Relaxed point defects in Cs2HgF (C2/m)

Each is one defect in a periodic cell, named by the atoms that it adds and removes. Nearby atoms may have rearranged, and its site needn't be the most stable one. Unless it was free, the lattice is the bulk crystal's, which may come from another functional.

One F vacancy (Cs24F11Hg12), relaxed in r2SCAN+rVV10:
47
Lattice="0.8885 0 -9.4069 10.974 8.8988 -0.0436 10.974 -8.8988 -0.0436" pbc="T T T"
Cs 16.463 0 -8.573
Cs 5.479 -3.114 -8.542
Cs 5.479 3.114 -8.542
F 16.492 -2.936 -8.426
F 16.492 2.936 -8.426
Hg 10.822 -6.012 -8.256
Hg 10.822 6.012 -8.256
Hg 10.777 0 -8.249
Cs 13.687 -2.903 -7.918
Cs 2.424 0 -7.888
Cs 13.687 2.903 -7.918
Cs 9.646 -3.001 -6.027
F 6.807 -2.932 -6.036
F 17.75 0 -6.011
Cs 20.558 0 -5.986
F 6.807 2.932 -6.036
Cs 9.646 3.001 -6.027
Cs 17.871 -2.963 -5.895
Cs 17.871 2.963 -5.895
Cs 7.002 0 -5.789
Hg 12.385 -5.905 -5.727
Hg 12.298 0 -5.689
Hg 12.385 5.905 -5.727
Cs 15.904 0 -3.857
Cs 4.999 -2.976 -3.811
Cs 4.999 2.976 -3.811
F 16.015 -2.963 -3.717
F 5.099 0 -3.7
F 16.015 2.963 -3.717
Hg 10.362 -5.886 -3.542
Hg 10.277 0 -3.499
Hg 10.362 5.886 -3.542
Cs 13.224 -2.951 -3.222
Cs 2.285 0 -3.243
Cs 13.224 2.951 -3.222
F 17.347 0 -1.391
Cs 20.162 0 -1.441
Cs 9.24 -3.027 -1.255
F 6.406 -2.947 -1.297
Cs 17.461 -2.947 -1.252
Cs 6.656 0 -1.349
F 6.406 2.947 -1.297
Cs 17.461 2.947 -1.252
Cs 9.24 3.027 -1.255
Hg 11.98 -5.946 -1.034
Hg 11.932 0 -1.024
Hg 11.98 5.946 -1.034
